Relaxed point defects in BiLa3O6 (Ia-3)

Each is one defect in a periodic cell, named by the atoms that it adds and removes. Nearby atoms may have rearranged, and its site needn't be the most stable one. Unless it was free, the lattice is the bulk crystal's, which may come from another functional.

One Bi vacancy (Bi7La24O48, charge -3), loosely relaxed in r2SCAN:
79
Lattice="0 0 -11.3144 0 11.3144 0 11.3144 0 0" pbc="T T T"
La 8.49 0.362 -11.3
La 2.798 5.309 -11.297
La 8.523 6.009 -11.305
La 2.862 10.969 -11.31
La 5.64 2.867 -10.973
La 0.02 8.491 -10.956
O 4.261 1.167 -10.344
O 0.974 4.258 -10.148
O 1.718 7.086 -10.051
O 9.605 9.934 -10.067
O 7.458 4.306 -10.044
O 6.955 7.374 -9.96
O 4.389 9.512 -9.962
O 10.074 1.692 -9.95
O 4.492 4.686 -9.912
O 7.088 1.265 -9.602
O 9.954 6.944 -9.6
O 1.364 10.07 -9.619
La 5.313 0.02 -8.52
Bi 8.489 2.827 -8.487
La 6.007 5.658 -8.518
Bi 2.831 8.485 -8.484
Bi 8.489 8.484 -8.488
La 10.975 -0.001 -8.445
La 0.35 5.636 -8.446
O 9.889 4.39 -7.367
O 7.028 10.028 -7.375
O 4.294 6.898 -7.35
O 1.176 0.97 -7.06
O 6.905 3.964 -7.018
O 1.274 7.454 -7.005
O 10.023 9.595 -7.012
O 9.516 1.351 -6.93
O 7.376 7.039 -6.903
O 3.949 9.882 -6.921
O 4.689 1.4 -6.827
O 1.403 4.484 -6.627
La 0.027 2.781 -6.001
La 5.648 8.481 -6.02
La 2.869 0.346 -5.68
La 8.484 5.298 -5.67
La 2.794 5.999 -5.654
La 8.454 10.961 -5.668
La 5.661 2.789 -5.316
La 0.016 8.526 -5.304
O 7.38 1.354 -4.365
O 3.967 4.29 -4.415
O 9.611 7.04 -4.413
O 1.724 9.948 -4.372
O 10.033 3.938 -4.296
O 4.416 7.369 -4.278
O 6.906 9.606 -4.276
O 1.272 1.712 -4.225
O 4.309 1.27 -3.859
O 7.041 4.406 -3.943
O 1.357 6.952 -3.936
O 9.934 10.066 -3.948
La 10.962 5.644 -2.868
La 0.365 0.012 -2.829
La 6.014 0.012 -2.793
Bi 2.832 2.829 -2.826
Bi 8.491 2.828 -2.829
La 5.297 5.641 -2.833
Bi 2.832 8.484 -2.83
Bi 8.489 8.484 -2.829
O 1.352 4.385 -1.799
O 9.936 1.242 -1.713
O 7.04 6.901 -1.709
O 4.306 10.021 -1.716
O 6.947 1.718 -1.368
O 4.398 3.945 -1.431
O 10.074 7.362 -1.381
O 1.25 9.599 -1.385
O 9.597 4.302 -1.296
O 3.943 7.024 -1.287
O 1.692 1.361 -1.241
O 7.37 9.934 -1.248
La 5.653 8.449 -0.354
La -0.001 2.863 -0.345

O in place of one Bi atom (Bi7La24O49, charge -4, atomic moments summing to 0.9 μB), loosely relaxed in r2SCAN:
80
Lattice="0 0 -11.3144 0 11.3144 0 11.3144 0 0" pbc="T T T"
La 8.457 5.981 -11.299
La 5.62 2.844 -10.964
La 11.282 8.454 -10.999
O 4.221 1.128 -10.336
O 0.989 4.252 -10.154
O 10.187 1.43 -10.133
O 7.362 4.321 -10.058
O 4.437 4.685 -9.995
O 1.762 7.122 -10.019
O 9.528 9.808 -10.023
O 7.003 7.524 -9.908
O 4.272 9.425 -9.934
O 10.016 6.855 -9.72
O 1.308 10.021 -9.659
O 7.111 1.237 -9.631
La 5.33 11.306 -8.581
Bi 8.554 2.866 -8.536
La 0.349 5.604 -8.454
Bi 8.464 8.379 -8.488
Bi 2.775 8.515 -8.511
La 10.963 11.285 -8.453
La 5.837 5.489 -8.386
O 4.208 7.151 -7.657
O 7.065 9.935 -7.498
O 9.909 4.396 -7.402
O 1.163 1.037 -7.095
O 7.159 3.68 -7.112
O 1.322 7.485 -7.076
O 9.491 1.37 -7.005
O 3.799 9.884 -7.024
O 7.237 6.947 -6.855
O 10.079 9.704 -6.892
O 4.76 1.23 -6.84
O 4.596 4.595 -6.714
O 1.256 4.535 -6.535
La 5.607 8.484 -6.098
La 11.301 2.776 -5.973
La 2.958 5.848 -5.805
La 2.833 0.355 -5.705
La 8.468 5.243 -5.695
La 8.42 10.973 -5.71
La 5.509 2.925 -5.476
La 0.024 8.477 -5.317
O 9.76 6.893 -4.537
O 4.451 7.29 -4.398
O 6.771 9.741 -4.447
O 1.615 9.996 -4.429
O 7.516 1.415 -4.314
O 1.261 1.699 -4.202
O 9.943 3.848 -4.236
O 3.684 4.212 -4.157
O 6.906 4.478 -4.089
O 4.312 1.257 -3.958
O 9.826 9.942 -3.862
O 1.423 7.007 -3.817
La 5.981 0.026 -2.863
La 5.24 5.628 -2.852
La 10.984 5.599 -2.895
Bi 8.44 8.43 -2.885
Bi 2.811 8.473 -2.924
Bi 2.877 2.78 -2.768
Bi 8.379 2.818 -2.83
La 0.303 11.311 -2.833
O 9.814 1.32 -1.855
O 1.382 4.306 -1.833
O 6.895 6.802 -1.584
O 4.414 10.106 -1.579
O 9.948 7.469 -1.495
O 1.279 9.476 -1.454
O 4.413 3.942 -1.4
O 3.848 7.077 -1.361
O 7.47 9.813 -1.383
O 6.877 1.604 -1.327
O 9.714 4.422 -1.228
O 1.452 1.167 -1.135
La 11.289 2.836 -0.358
La 5.616 8.425 -0.363
La 8.487 0.3 -0.013
La 2.783 5.314 -0.016
La 2.822 10.942 -0.029

Bi in place of one La atom (Bi9La23O48, charge +2), loosely relaxed in r2SCAN:
80
Lattice="0 0 -11.3144 0 11.3144 0 11.3144 0 0" pbc="T T T"
La 2.831 10.987 -11.244
La 11.297 8.478 -11.01
La 5.642 2.774 -10.924
O 1.448 6.809 -10.245
O 7.229 4.274 -10.097
O 9.629 9.943 -10.061
O 10.021 1.645 -9.959
O 4.762 9.983 -10.004
O 3.669 1.555 -9.882
O 6.908 7.355 -9.912
O 1.344 3.79 -9.845
O 6.87 1.073 -9.698
O 9.877 6.928 -9.581
O 1.428 9.96 -9.587
O 4.142 4.33 -9.429
Bi 5.406 -0.001 -8.474
Bi 2.765 2.906 -8.468
La 0.322 5.698 -8.533
Bi 8.458 8.446 -8.526
La 10.983 11.273 -8.533
Bi 8.56 2.832 -8.391
La 6.016 5.624 -8.449
Bi 2.884 8.402 -8.417
O 1.418 1.432 -7.576
O 9.932 4.332 -7.444
O 6.953 10.092 -7.429
O 4.318 6.873 -7.295
O 1.37 7.438 -7.138
O 4.086 2.263 -6.976
O 6.988 3.922 -7.023
O 1.773 4.28 -7.048
O 10.076 9.661 -7.003
O 3.731 9.786 -6.961
O 9.657 1.399 -6.927
O 7.346 7.025 -6.916
La 0.004 2.847 -5.983
La 5.646 8.492 -6.005
La 2.83 0.368 -5.707
La 8.508 10.956 -5.656
La 8.485 5.323 -5.626
La 2.877 5.982 -5.599
La 5.661 2.874 -5.296
La 0.036 8.497 -5.302
O 1.27 1.652 -4.363
O 9.689 6.996 -4.435
O 6.899 9.691 -4.38
O 1.749 9.965 -4.352
O 7.492 1.427 -4.327
O 10.073 3.966 -4.305
O 3.894 4.26 -4.265
O 4.444 7.321 -4.283
O 4.433 1.098 -4.242
O 6.963 4.461 -4.019
O 1.355 6.871 -4.037
O 9.967 10.021 -3.953
La 6.013 11.286 -2.882
La 0.367 0.002 -2.829
Bi 8.44 2.781 -2.791
La 10.985 5.647 -2.836
La 5.326 5.684 -2.783
Bi 8.512 8.447 -2.844
Bi 2.846 8.562 -2.777
Bi 2.865 2.859 -2.746
O 1.47 4.299 -1.772
O 9.901 1.3 -1.749
O 7.033 6.912 -1.662
O 4.267 10.046 -1.72
O 6.889 1.692 -1.367
O 10.002 7.418 -1.424
O 1.316 9.613 -1.352
O 4.395 3.911 -1.316
O 7.422 9.907 -1.338
O 1.655 1.303 -1.205
O 4.001 7.031 -1.157
O 9.774 4.358 -1.147
La 11.293 2.766 -0.329
La 5.72 8.517 -0.334
La 8.46 0.299 -0.009
La 2.845 5.306 -0.019
La 8.465 5.962 -0.005

Bi in place of one La atom (Bi9La23O48, charge +1, atomic moments summing to 0.9 μB), relaxed in r2SCAN:
80
Lattice="0 0 -11.3144 0 11.3144 0 11.3144 0 0" pbc="T T T"
La 2.844 10.973 -11.256
La 11.312 8.477 -10.985
La 5.644 2.79 -10.931
O 1.542 6.894 -10.166
O 7.296 4.265 -10.082
O 9.623 9.938 -10.065
O 10.027 1.657 -9.96
O 4.716 9.903 -9.992
O 3.793 1.472 -9.938
O 1.261 3.913 -9.921
O 6.917 7.355 -9.927
O 6.884 1.07 -9.711
O 9.902 6.927 -9.595
O 1.415 9.99 -9.588
O 4.227 4.371 -9.541
Bi 5.372 0.004 -8.507
Bi 2.793 2.864 -8.465
La 6.021 5.627 -8.472
La 0.333 5.677 -8.525
Bi 8.46 8.464 -8.519
La 10.971 11.284 -8.51
Bi 8.538 2.83 -8.404
Bi 2.868 8.414 -8.424
O 1.377 1.337 -7.456
O 9.909 4.328 -7.448
O 6.968 10.084 -7.427
O 4.307 6.869 -7.317
O 1.363 7.461 -7.114
O 4.18 2.086 -6.973
O 6.963 3.93 -7.022
O 10.063 9.643 -7.006
O 9.626 1.385 -6.923
O 1.68 4.32 -6.942
O 7.351 7.03 -6.918
O 3.769 9.812 -6.942
La 0.006 2.832 -5.985
La 5.642 8.494 -6.021
La 2.831 0.365 -5.691
La 8.495 10.952 -5.665
La 8.479 5.318 -5.639
La 2.853 5.993 -5.609
La 5.658 2.861 -5.281
La 0.031 8.503 -5.301
O 9.68 6.999 -4.441
O 6.887 9.68 -4.372
O 1.731 9.962 -4.353
O 7.469 1.416 -4.347
O 1.27 1.668 -4.32
O 10.061 3.971 -4.307
O 3.899 4.268 -4.296
O 4.439 7.335 -4.284
O 4.393 1.149 -4.135
O 6.975 4.465 -4.009
O 1.36 6.898 -4.008
O 9.958 10.026 -3.948
La 6.015 11.296 -2.871
La 0.368 0.003 -2.822
Bi 2.858 2.85 -2.769
Bi 8.453 2.79 -2.799
La 10.981 5.647 -2.847
La 5.313 5.68 -2.792
Bi 8.511 8.448 -2.846
Bi 2.844 8.543 -2.784
O 9.905 1.293 -1.755
O 1.449 4.319 -1.781
O 7.035 6.903 -1.669
O 4.28 10.049 -1.719
O 6.902 1.697 -1.375
O 10.019 7.413 -1.42
O 1.306 9.604 -1.353
O 4.399 3.92 -1.336
O 7.423 9.908 -1.334
O 1.662 1.312 -1.2
O 9.731 4.349 -1.189
O 3.991 7.039 -1.181
La 11.298 2.797 -0.339
La 5.716 8.509 -0.347
La 8.467 0.308 -0.013
La 2.835 5.302 -0.009
La 8.481 5.976 -0.002
